Relaxed crystal structures

HgMnBr4 (R-3m), relaxed in r2SCAN+rVV10:
{"group": "R-3m", "cell": {"a": 3.93, "c": 37.702}, "sites": [["Hg", "3a", 0, 0, 0], ["Mn", "3b", 0, 0, 0.5], ["Br", "6c", 0, 0, 0.2057], ["Br", "6c", 0, 0, 0.3771]]}

MnI2 (R-3m), relaxed in r2SCAN+rVV10:
{"group": "R-3m", "cell": {"a": 4.116, "c": 20.518}, "sites": [["Mn", "3a", 0, 0, 0], ["I", "6c", 0, 0, 0.2526]]}

Bi2MnTe4 (R-3m), relaxed in r2SCAN+rVV10:
{"group": "R-3m", "cell": {"a": 4.302, "c": 42.384}, "sites": [["Mn", "3a", 0, 0, 0], ["Bi", "6c", 0, 0, 0.2462], ["Te", "6c", 0, 0, 0.1281], ["Te", "6c", 0, 0, 0.3699]]}

Pb2MnTe2I2 (R-3m), relaxed in r2SCAN+rVV10:
{"group": "R-3m", "cell": {"a": 4.39, "c": 43.149}, "sites": [["Mn", "3a", 0, 0, 0], ["Pb", "6c", 0, 0, 0.4158], ["I", "6c", 0, 0, 0.1281], ["Te", "6c", 0, 0, 0.2978]]}

PbMnI4 (R-3m), relaxed in r2SCAN+rVV10:
{"group": "R-3m", "cell": {"a": 4.295, "c": 42.322}, "sites": [["Pb", "3a", 0, 0, 0], ["Mn", "3b", 0, 0, 0.5], ["I", "6c", 0, 0, 0.2043], ["I", "6c", 0, 0, 0.3812]]}

Bi4MnTe4 (R-3m), relaxed in r2SCAN+rVV10:
{"group": "R-3m", "cell": {"a": 4.319, "c": 55.291}, "sites": [["Mn", "3a", 0, 0, 0], ["Bi", "6c", 0, 0, 0.3998], ["Bi", "6c", 0, 0, 0.1822], ["Te", "6c", 0, 0, 0.098], ["Te", "6c", 0, 0, 0.3054]]}

Bi2MnTe3I2 (R-3m), relaxed in r2SCAN+rVV10:
{"group": "R-3m", "cell": {"a": 4.297, "c": 52.67}, "sites": [["Te", "3a", 0, 0, 0], ["Mn", "3b", 0, 0, 0.5], ["Bi", "6c", 0, 0, 0.3729], ["Te", "6c", 0, 0, 0.2605], ["I", "6c", 0, 0, 0.1365]]}

MnSn2Te2I2 (R-3m), relaxed in r2SCAN+rVV10:
{"group": "R-3m", "cell": {"a": 4.345, "c": 42.49}, "sites": [["Mn", "3a", 0, 0, 0], ["Sn", "6c", 0, 0, 0.4157], ["I", "6c", 0, 0, 0.1275], ["Te", "6c", 0, 0, 0.2967]]}

Pb2MnI6 (R-3m), relaxed in r2SCAN+rVV10:
{"group": "R-3m", "cell": {"a": 4.37, "c": 63.736}, "sites": [["Mn", "3a", 0, 0, 0], ["Pb", "6c", 0, 0, 0.1089], ["I", "6c", 0, 0, 0.3088], ["I", "6c", 0, 0, 0.4111], ["I", "6c", 0, 0, 0.1932]]}
